Relaxed structures: amorphous Hf70Al25Si5 oxynitride with 50% N

A learned potential made each cell by melting and quenching, and DFT then relaxed it at 0 K.

A cell of the glass, with its volume free (Al10Hf28N30O30Si2), relaxed in r2SCAN+rVV10:
100
Lattice="10.7867 0 0 0 10.7867 0 0 0 10.7867" pbc="T T T"
N 4.111 2.579 0.015
Hf 0.392 9.162 0.035
N 6.209 0.338 0.199
N 7.024 3.996 0.208
Hf 8.821 7.204 0.298
Al 5.967 5.439 0.503
Hf 0.798 5.988 0.592
Hf 4.165 7.584 0.607
O 8.831 9.321 0.575
N 8.738 1.602 0.674
O 9.645 5.34 0.678
Hf 0.211 1.318 0.897
Hf 6.091 2.34 0.958
N 6.876 6.964 0.974
O 2.172 7.631 1.004
O 3.804 10.602 1.394
Hf 3.354 3.624 1.631
O 4.495 5.621 1.651
N 10.296 7.682 1.781
N 0.845 10.23 1.826
O 10.107 3.022 1.874
N 1.898 2.1 2.097
N 1.635 4.931 2.146
O 5.054 8.214 2.298
Hf 5.721 10.334 2.424
Al 8.638 1.95 2.612
N 5.064 3.288 2.567
Si 6.624 7.486 2.552
N 6.863 1.231 2.7
Al 0.756 3.392 2.746
Hf 9.174 9.556 2.769
Hf 2.584 0.314 3.035
Hf 1.067 8.2 2.989
N 7.251 8.939 3.259
N 9.507 0.633 3.699
N 6.882 6.292 3.754
N 4.586 0.271 3.962
N 8.346 3.105 4.048
Al 1.718 5.222 4.031
Hf 4.815 5.349 4.022
O 2.419 9.293 4.101
Hf 5.674 2.217 4.162
N 10.309 8.867 4.326
N 0.636 3.806 4.493
Al 7.524 4.709 4.513
N 1.338 6.864 4.585
N 3.189 4.397 4.66
O 1.607 1.051 4.795
Al 9.799 3.624 5.125
N 4.591 7.161 5.088
Al 8.489 1.427 5.155
N 5.94 4.107 5.248
Hf 6.561 7.864 5.402
Hf 10.717 10.637 5.352
O 8.924 5.095 5.622
Hf 2.255 2.871 5.711
Hf 2.833 7.921 5.664
Hf 10.286 7.235 5.763
O 6.885 1.504 5.898
N 4.184 2.061 5.869
Hf 4.655 0.093 6.124
O 6.348 9.75 6.116
O 9.724 2.268 6.24
O 8.88 10.713 6.215
N 8.337 7.435 6.521
O 0.763 8.425 6.788
O 3.146 9.739 6.782
Hf 5.604 2.961 7.116
Al 7.356 0.159 7.269
O 0.639 0.331 7.307
N 10.775 5.889 7.366
O 3.051 6.886 7.525
O 5.918 7.449 7.453
N 1.216 3.182 7.559
Hf 8.527 5.433 7.696
O 6.658 4.701 7.779
O 5.623 0.855 7.911
N 4.045 3.933 7.993
Hf 4.762 5.89 8.028
Al 2.034 10.359 8.033
Al 7.466 8.026 8.056
Hf 10.344 1.778 8.241
Si 0.437 4.527 8.324
Hf 1.217 7.215 8.437
O 8.349 1.288 8.513
O 7.587 9.65 8.575
N 9.623 3.923 8.778
O 2.907 0.897 8.86
Hf 2.72 3.01 9.19
O 8.074 6.788 9.165
O 1.747 9.144 9.264
N 1.53 5.106 9.594
N 10.645 7.401 9.943
O 10.411 0.078 9.968
O 4.862 6.139 9.999
O 0.709 2.36 10.058
O 4.432 8.976 10.05
Hf 8.107 0.076 10.192
Hf 4.349 0.154 10.229
Hf 8.969 3.592 10.779

A cell of the glass, with its volume free (Al10Hf28N30O30Si2), relaxed in r2SCAN+rVV10:
100
Lattice="10.7065 0 0 0 10.7065 0 0 0 10.7065" pbc="T T T"
O 3.088 3.434 0.065
O 6.967 9.097 0.063
O 0.253 2.679 0.188
Al 9.673 3.988 0.239
O 10.372 10.417 0.247
Al 4.749 6.33 0.415
Si 7.536 7.504 0.49
N 1.385 8.362 0.704
O 1.998 0.682 0.777
Al 4.845 3.572 0.778
O 5.783 2.034 1.049
O 4.163 7.898 1.233
Hf 10.579 6.938 1.366
O 8.713 3.187 1.643
N 5.228 5.106 1.614
Hf 7.74 1.427 1.682
Hf 1.713 2.426 1.752
Hf 5.752 9.117 1.979
Hf 0.657 10.143 2.046
N 9.118 5.703 2.088
Al 2.535 7.814 2.066
N 7.142 7.711 2.161
O 3.232 3.286 2.72
O 0.459 3.728 2.768
N 1.449 6.453 2.792
N 10.023 8.554 2.774
N 6.789 10.648 2.831
Al 9.43 4.133 2.94
N 9.44 0.718 2.953
N 2.058 9.097 3.295
N 1.42 1.029 3.365
Al 5.217 5.241 3.362
Hf 8.108 6.486 3.644
Hf 8.581 9.73 3.702
O 4.864 9.032 3.791
Hf 1.889 4.769 4.009
O 4.27 0.892 4.064
Al 4.099 2.624 4.111
O 5.616 3.616 4.149
O 3.739 5.578 4.201
Hf 0.641 7.769 4.318
O 6.142 6.394 4.446
N 8.555 4.513 4.538
Al 5.781 10.635 4.481
Hf 2.626 10.487 4.647
Hf 10.491 1.411 4.687
N 9.381 7.164 5.123
O 0.366 3.44 5.279
N 3.129 3.389 5.449
N 7.078 9.372 5.371
O 6.469 1.292 5.453
Hf 7.144 3.272 5.53
Hf 5.224 7.986 5.547
N 1.178 6.02 5.58
N 9.644 10.267 5.557
O 8.862 2.152 5.903
N 1.567 8.674 6.038
Hf 9.973 5.183 6.102
O 4.301 9.902 6.138
N 1.455 0.925 6.151
Hf 4.328 4.926 6.245
N 3.739 6.895 6.489
Hf 7.933 0.403 6.582
Si 2.058 7.114 6.672
Hf 8.35 8.027 6.69
Hf 1.681 2.955 6.779
N 6.217 4.398 6.913
Hf 0.432 10.061 7.095
O 6.377 7.533 7.219
N 8.709 6.095 7.576
O 0.409 4.416 7.774
O 3.212 4.367 7.899
O 7.277 1.777 8.021
Hf 3.717 10.47 7.992
O 9.86 8.589 8.082
O 7.554 9.643 8.111
O 4.351 1.65 8.214
N 1.399 6.863 8.315
N 9.899 0.695 8.453
O 4.069 8.488 8.663
O 1.939 2.462 8.791
Hf 6.943 4.843 8.815
N 1.87 10.068 8.774
Al 3.764 3.079 9.029
Hf 10.058 6.653 8.961
Hf 6.009 8.502 8.964
Al 8.739 2.04 9.052
Hf 1.756 4.829 9.446
O 5.225 10.427 9.438
N 8.533 3.799 9.515
Hf 6.054 1.568 9.651
N 5.442 3.624 9.666
Hf 2.361 8.088 9.678
Hf 0.886 0.957 9.789
Hf 8.91 9.835 9.786
N 6.379 6.685 10.117
O 3.217 6.178 10.192
N 7.944 0.936 10.444
N 0.149 5.439 10.524
N 9.086 7.704 10.529

A cell of the glass, with its volume free (Al10Hf28N30O30Si2), relaxed in r2SCAN+rVV10:
100
Lattice="10.8658 0 0 0 10.8658 0 0 0 10.8658" pbc="T T T"
N 5.068 8.056 0.249
Al 0.831 6.014 0.252
O 2.373 6.813 0.367
N 7.902 9.033 0.407
O 7.81 0.827 0.549
Hf 4.127 1.409 0.499
Hf 10.438 3.43 0.546
N 8.471 3.642 0.516
N 10.782 7.564 0.718
Al 1.452 8.736 0.785
O 0.627 10.468 0.793
Hf 4.136 6.152 0.911
O 5.808 2.711 0.965
Al 7.524 2.358 1.365
O 3.531 4.308 1.528
N 6.132 5.372 1.687
Al 4.699 9.165 1.715
N 5.126 0.096 1.794
O 2.622 1.394 1.836
N 0.31 4.997 1.786
N 2.884 9.156 1.983
Al 0.943 0.774 2.053
Hf 7.4 10.354 2.103
N 10.647 2.21 2.286
Al 10.524 6.71 2.362
O 8.804 6.82 2.542
Hf 5.057 3.803 2.556
O 6.223 8.768 2.698
Hf 6.937 6.89 2.752
O 4.151 6.84 3.096
N 9.171 10.265 3.114
N 7.58 1.815 3.165
N 0.837 7.689 3.443
Hf 3.396 0.253 3.46
Hf 0.556 3.806 3.514
Al 2.724 7.991 3.458
N 1.153 0.196 3.849
Hf 9.487 1.326 3.847
O 4.702 2.063 3.836
O 2.368 3.731 4.178
Hf 10.652 9.452 4.219
O 5.18 4.448 4.479
O 10.275 5.224 4.51
O 3.44 9.355 4.498
O 6.831 6.624 4.711
Hf 6.437 1.791 4.936
N 10.603 2.621 5.144
Hf 4.695 6.363 5.186
O 9.607 7.862 5.185
Hf 0.618 6.772 5.338
O 3.204 0.997 5.422
O 6.525 10.793 5.401
N 2.7 6.987 5.455
Hf 3.72 3.235 5.573
Al 8.119 7.17 5.748
N 9.951 10.851 5.85
Hf 1.214 1.171 5.865
N 7.887 2.738 6.23
O 5.153 8.069 6.221
Hf 9.742 4.222 6.262
N 0.846 8.603 6.315
Hf 2.877 9.044 6.427
N 4.133 5.083 6.754
N 5.208 2.356 6.892
O 8.521 5.834 6.904
N 0.643 5.258 6.992
Hf 6.238 9.53 6.974
N 2.302 2.702 7.12
N 7.955 8.402 7.114
Hf 9.183 1.299 7.259
Hf 10.029 9.183 7.296
Hf 2.518 6.113 7.473
N 1.685 0.049 7.589
Si 6.775 2.593 7.629
O 4.31 10.17 7.562
O 10.135 2.958 7.869
Hf 3.558 1.177 7.984
O 3.217 7.87 8.121
N 7.329 1.068 8.244
Al 8.358 6.972 8.286
Hf 1.081 3.649 8.544
Hf 4.641 4.16 8.575
N 6.714 3.872 8.737
N 9.804 10.697 8.81
O 9.809 7.806 8.915
O 2.649 4.872 9.04
N 6.235 9.343 9.147
O 4.09 2.511 9.525
Hf 3.92 9.164 9.523
Hf 1.018 0.057 9.617
Hf 7.911 10.671 9.713
N 3.338 0.201 9.927
O 1.804 9.05 9.915
O 0.143 4.859 9.99
N 7.629 6.776 9.989
O 0.769 2.164 10.067
O 5.009 5.407 10.108
Si 6.629 8.215 10.381
Hf 6.994 4.82 10.568
Al 9.265 7.847 10.669

A cell of the glass, with its volume free (Al10Hf28N30O30Si2), relaxed in r2SCAN+rVV10:
100
Lattice="10.7142 0 0 0 10.7142 0 0 0 10.7142" pbc="T T T"
N 2.536 2.011 0.115
Hf 7.582 8.973 0.276
Hf 4.699 6.458 0.432
O 2.007 9.997 0.376
O 10.308 1.034 0.493
O 5.178 1.925 0.463
N 5.937 4.736 0.614
O 0.508 7.922 0.95
Al 6.155 0.595 1.1
O 8.612 3.302 1.077
N 9.195 6.009 1.138
Al 0.961 2.03 1.16
N 1.087 3.877 1.317
Hf 0.269 10 1.397
Al 3.766 2.125 1.531
O 5.925 9.572 1.688
N 8.904 9.173 1.913
O 3.157 6.94 2.143
Si 5.559 4.531 2.245
Hf 10.057 4.431 2.29
Al 1.566 7.687 2.331
N 4.088 3.675 2.531
N 1.042 1.054 2.646
Al 7.834 2.587 2.588
O 5.325 6.189 2.639
N 6.966 1.019 2.781
N 3.925 0.857 2.885
Hf 2.325 4.824 2.918
O 0.699 6.232 2.899
Hf 9.411 7.253 2.852
N 6.718 3.851 3.24
N 1.222 9.238 3.186
O 9.405 2.686 3.354
Al 2.32 0.065 3.534
Hf 5.315 10.156 3.529
Si 4.113 6.97 3.627
Hf 8.309 10.293 3.584
O 7.619 7.05 3.751
O 9.284 5.318 3.921
O 1.164 3.795 4.111
N 4.329 8.515 4.246
Hf 4.996 2.613 4.315
Hf 0.227 1.899 4.385
O 9.495 8.562 4.475
O 9.828 0.269 4.632
N 3.402 5.763 4.574
Hf 7.384 5.238 4.778
Al 0.301 9.539 4.906
N 6.92 9.567 4.869
Al 7.871 8.01 5.287
N 1.852 0.304 5.411
O 5.039 0.863 5.368
O 3.351 2.902 5.4
O 5.691 4.126 5.517
O 1.076 8.143 5.746
N 6.348 6.886 5.995
Hf 1.665 4.059 6.174
N 10.621 2.783 6.275
Hf 5.229 8.853 6.275
Hf 4.64 5.655 6.399
O 8.066 4.823 6.575
Hf 3.376 1.239 6.675
N 0.356 5.431 6.841
Al 0 7.193 6.826
N 8.877 7.667 6.851
O 10.6 10.072 6.949
Hf 1.944 9.263 7.225
O 3.027 4.999 7.416
N 4.09 7.499 7.489
N 3.935 10.084 7.452
Hf 9.635 4.311 7.631
Hf 0.099 1.39 7.7
O 2.091 2.655 7.782
N 6.658 9.188 7.945
Hf 8.894 9.479 7.91
Hf 7.285 6.677 7.991
N 8.577 0.874 8.17
O 5.811 5.101 8.209
O 1.72 0.263 8.428
O 4.861 1.909 8.364
N 0.975 7.816 8.407
Hf 6.385 0.435 8.634
Hf 2.632 6.512 8.751
N 8.849 5.748 9.049
Al 4.99 8.491 9.055
N 10.437 2.907 9.151
O 7.315 3.205 9.54
Hf 5.254 3.645 9.501
N 9.166 8.734 9.746
Hf 1.754 3.704 9.798
O 1.017 5.558 9.754
Hf 3.105 0.25 9.872
O 4.973 10.119 9.906
Hf 8.814 1.851 10.026
Hf 10.347 7.044 10.018
N 3.601 4.944 10.077
N 6.31 7.346 10.061
O 3.603 7.771 10.056
N 7.378 0.293 10.497
Hf 7.887 4.967 10.684

A cell of the glass, with its volume free (Al10Hf28N30O30Si2), relaxed in r2SCAN+rVV10:
100
Lattice="10.6614 0 0 0 10.6614 0 0 0 10.6614" pbc="T T T"
O 7.661 2.154 0.056
N 5.901 4.262 0.069
O 8.716 4.792 0.08
Al 7.137 0.322 0.277
O 2.68 2.805 0.439
O 8.311 7.507 0.506
N 5.07 1.256 0.685
Al 1.963 4.49 0.796
O 1.31 7.186 0.822
N 3.603 5.185 1.068
N 0.767 9.977 1.063
Hf 9.917 6.026 1.206
O 5.392 7.133 1.159
Hf 9.543 9.156 1.343
Hf 10.291 1.242 1.398
Hf 4.569 3.219 1.408
Al 6.858 8.038 1.501
Hf 7.614 3.758 1.552
O 3.342 9.574 1.578
N 6.882 9.884 1.772
N 0.759 4.822 2.112
Al 4.718 5.921 2.342
Hf 4.918 10.515 2.32
N 9.115 2.501 2.503
O 1.292 1.587 2.56
O 6.414 2.203 2.735
O 6.006 4.724 2.746
N 8.786 5.13 2.684
N 10.252 7.651 2.707
Hf 1.568 6.77 2.905
Hf 1.656 10.185 2.944
N 9.695 10.471 2.905
O 7.087 7.473 3.11
N 3.717 3.402 3.408
Hf 8.017 0.909 3.636
Hf 10.235 3.944 3.551
N 3.508 6.222 3.645
Al 2.469 2.16 3.715
O 3.393 0.618 3.769
O 2.112 8.485 3.927
N 5.115 9.333 4.161
Hf 7.615 5.849 4.281
Hf 5.516 3.066 4.529
Hf 9.86 8.77 4.513
O 0.982 5.711 4.631
Al 6.75 8.478 4.56
O 1.352 2.986 4.874
N 8.039 9.749 4.856
Hf 2.825 4.761 5.043
Hf 4.008 7.677 4.984
O 0.815 10.644 4.997
N 8.84 7.129 5.176
N 6.164 1.246 5.305
N 8.916 1.712 5.344
N 6.781 4.335 5.438
O 9.44 4.475 5.406
N 6.002 6.997 5.44
Hf 4.628 10.638 5.67
Hf 0.107 1.753 6.101
N 4.235 3.621 6.195
Hf 10.244 6.213 6.306
N 0.326 8.193 6.293
N 3.594 6.225 6.36
Hf 7.69 0.148 6.593
O 2.959 0.868 6.571
Hf 8.174 3.313 6.651
O 3.258 8.841 6.652
Hf 5.576 5.51 6.784
Hf 1.44 9.838 6.855
O 5.897 9.775 7.017
Al 3.583 2.37 7.337
O 1.307 5.399 7.403
N 10.42 0.258 7.526
O 10.032 2.95 7.59
Hf 2.566 7.198 7.875
N 7.702 1.693 8.005
Al 9.935 8.451 8.023
O 8.246 9.24 7.987
N 7.078 4.425 8.095
N 9.43 6.653 8.197
N 2.173 2.842 8.409
Al 6.51 8.801 8.412
O 4.81 1.804 8.529
Si 1.85 4.487 8.642
N 6.136 6.991 8.703
N 1.096 8.65 8.732
O 3.318 5.299 8.848
Hf 9.489 1.302 8.976
Hf 7.904 5.96 9.221
Hf 6.427 2.866 9.257
O 3.547 7.783 9.565
O 2.773 0.429 9.707
O 6.019 10.064 9.66
Al 4.58 0.514 9.766
Si 2.043 1.925 9.84
O 1.026 4.773 9.999
O 0.454 1.857 10.23
Hf 4.698 6.082 10.166
N 9.019 0.042 10.628
Hf 2.028 8.849 10.588

A cell of the glass, with its volume free (Al10Hf28N30O30Si2), relaxed in r2SCAN+rVV10:
100
Lattice="10.871 0 0 0 10.871 0 0 0 10.871" pbc="T T T"
N 10.675 0.496 0.021
O 4.885 5.936 0.127
Al 6.631 8.97 0.242
Hf 5.133 0.497 0.336
O 2.673 7.183 0.304
Hf 8.574 3.9 0.579
N 2.717 4.167 0.655
N 4.718 9.296 0.711
O 6.618 4.288 0.791
Hf 8.79 0.721 0.916
Al 0.858 3.316 0.924
Hf 0.137 9.428 1.153
O 4.96 2.357 1.41
O 8.446 5.811 1.5
O 10.442 4.334 1.553
Hf 6.387 6.197 1.705
N 9.904 7.838 1.743
Hf 3.015 5.957 1.901
N 7.075 8.218 1.867
N 8.207 2.352 2.02
O 5.951 0.123 2.258
N 1.26 2.095 2.283
Hf 3.175 2.823 2.3
N 9.578 10.518 2.553
O 1.332 9.825 2.707
Hf 10.327 6.101 2.763
N 4.575 7.081 2.781
N 1.411 6.646 2.935
Hf 5.352 9.079 2.961
Hf 8.566 8.735 3.14
Hf 6.083 1.819 3.254
N 3.551 4.518 3.417
Hf 0.522 0.7 3.529
O 6.676 5.379 3.547
Al 8.941 2.908 3.572
N 4.032 1.943 3.976
O 9.428 4.556 4.068
Hf 2.266 8.223 4.062
N 3.782 9.608 4.078
N 9.183 7.121 4.379
O 7.449 2.805 4.537
O 6.904 8.885 4.489
O 10.158 2.09 4.553
Hf 4.814 5.977 4.627
Al 7.959 5.673 4.855
N 6.12 0.569 4.982
Al 3.354 3.361 4.989
O 0.726 8.854 5.25
Hf 4.126 0.34 5.252
O 1.623 0.506 5.263
N 3.164 7.004 5.5
O 1.714 3.688 5.658
O 6.56 6.527 5.744
Al 7.15 1.71 5.843
Hf 10.522 3.935 5.831
N 4.267 4.547 6.06
Hf 10.315 7.561 6.113
Al 6.979 8.192 6.144
O 8.551 4.892 6.417
N 0.327 5.809 6.373
Hf 2.351 5.532 6.592
O 3.968 1.849 6.755
Hf 1.428 10.199 6.879
O 8.558 8.374 7.049
O 3.418 9.933 7.009
N 6.963 2.43 7.429
O 5.744 8.475 7.4
O 9.954 2.994 7.494
Hf 5.117 3.535 7.539
N 0.29 8.702 7.859
Si 4.564 9.356 8.125
O 8.917 0.104 8.187
Hf 8.167 4.057 8.219
Al 9.443 9.298 8.408
N 1.453 0.702 8.452
Hf 3.47 1.349 8.649
O 2.227 5.781 8.639
N 6.152 4.819 8.734
N 3.577 3.423 8.946
N 5.096 10.786 8.858
Hf 7.179 0.935 8.961
Hf 10.444 1.815 9.126
N 3.826 8.186 9.129
Hf 5.542 6.728 9.192
Hf 1.387 7.577 9.317
Al 2.11 4.277 9.669
O 5.603 2.095 9.84
O 8.789 5.163 9.78
N 8.502 2.347 9.928
N 0.632 3.253 9.987
N 7.067 7.514 10.091
O 9.526 8.912 10.129
O 0.082 6.574 10.237
Al 1.542 0.236 10.3
N 1.808 9.346 10.602
O 3.119 0.975 10.719
Hf 4.9 3.851 10.659
Hf 9.067 7.038 10.764
Si 3.387 8.618 10.773
N 7.176 10.712 10.781
